Relaxed crystal structures

La12Ni6O25 (C222), relaxed in r2SCAN:
{"group": "C222", "cell": {"a": 5.493, "b": 38.214, "c": 5.429}, "sites": [["La", "8l", 0.2383, 0.1293, 0.7579], ["La", "8l", 0.2407, 0.2959, 0.2507], ["La", "8l", 0.2498, 0.4648, 0.752], ["Ni", "4k", 0.25, 0.25, 0.7493], ["Ni", "8l", 0.2443, 0.4177, 0.2554], ["O", "2a", 0, 0, 0], ["O", "4g", 0, 0.0818, 0], ["O", "4g", 0, 0.2468, 0], ["O", "4g", 0, 0.4137, 0], ["O", "4h", 0, 0.0841, 0.5], ["O", "4h", 0, 0.2465, 0.5], ["O", "4h", 0, 0.4063, 0.5], ["O", "8l", 0.1901, 0.4706, 0.3016], ["O", "8l", 0.2115, 0.1444, 0.2312], ["O", "8l", 0.2128, 0.3075, 0.7437]]}

ErNiO3 (P21/c), relaxed in r2SCAN+U:
{"group": "P2_1/c", "cell": {"a": 5.126, "b": 5.496, "c": 8.959, "beta": 124.74}, "sites": [["Er", "4e", 0.228, 0.0768, 0.7495], ["Ni", "2a", 0, 0, 0], ["Ni", "2d", 0.5, 0, 0.5], ["O", "4e", 0.1466, 0.1884, 0.4481], ["O", "4e", 0.2611, 0.7039, 0.4449], ["O", "4e", 0.3635, 0.0334, 0.2563]]}

LiNiAsO4 (Pnma), relaxed in r2SCAN:
{"group": "Pnma", "cell": {"a": 10.245, "b": 5.897, "c": 4.855}, "sites": [["Li", "4a", 0, 0, 0], ["Ni", "4c", 0.2288, 0.25, 0.4943], ["As", "4c", 0.4059, 0.25, 0.935], ["O", "4c", 0.0576, 0.25, 0.7049], ["O", "4c", 0.4044, 0.25, 0.2801], ["O", "8d", 0.1703, 0.5277, 0.2739]]}

Y2NiMnO6 (P21/c), relaxed in r2SCAN:
{"group": "P2_1/c", "cell": {"a": 5.211, "b": 5.533, "c": 9.076, "beta": 124.58}, "sites": [["Y", "4e", 0.2303, 0.0713, 0.749], ["Ni", "2a", 0, 0, 0], ["Mn", "2d", 0.5, 0, 0.5], ["O", "4e", 0.1517, 0.188, 0.4495], ["O", "4e", 0.2619, 0.7082, 0.4451], ["O", "4e", 0.3615, 0.0333, 0.2575]]}

Ba2NiReO6 (Fm-3m), relaxed in r2SCAN:
{"group": "Fm-3m", "cell": {"a": 8.046}, "sites": [["Ba", "8c", 0.25, 0.25, 0.25], ["Ni", "4a", 0, 0, 0], ["Re", "4b", 0.5, 0.5, 0.5], ["O", "24e", 0.2605, 0, 0]]}

Ba2NiOsO6 (P-3m1), relaxed in r2SCAN:
{"group": "P-3m1", "cell": {"a": 5.731, "c": 14.048}, "sites": [["Ba", "2c", 0, 0, 0.2487], ["Ba", "2d", "1/3", "2/3", 0.0895], ["Ba", "2d", "1/3", "2/3", 0.4029], ["Ni", "1a", 0, 0, 0], ["Ni", "2d", "1/3", "2/3", 0.6517], ["Os", "1b", 0, 0, 0.5], ["Os", "2d", "1/3", "2/3", 0.8413], ["O", "6i", 0.1589, 0.8411, 0.578], ["O", "6i", 0.1714, 0.8286, 0.9167], ["O", "6i", 0.5145, 0.4855, 0.2461]]}

Bi2NiMnO6 (P21/c), relaxed in r2SCAN:
{"group": "P2_1/c", "cell": {"a": 5.356, "b": 5.59, "c": 9.349, "beta": 124.78}, "sites": [["Bi", "4e", 0.2371, 0.0548, 0.7445], ["Ni", "2a", 0, 0, 0], ["Mn", "2d", 0.5, 0, 0.5], ["O", "4e", 0.1711, 0.1912, 0.4649], ["O", "4e", 0.2609, 0.7182, 0.4548], ["O", "4e", 0.3423, 0.0266, 0.2581]]}
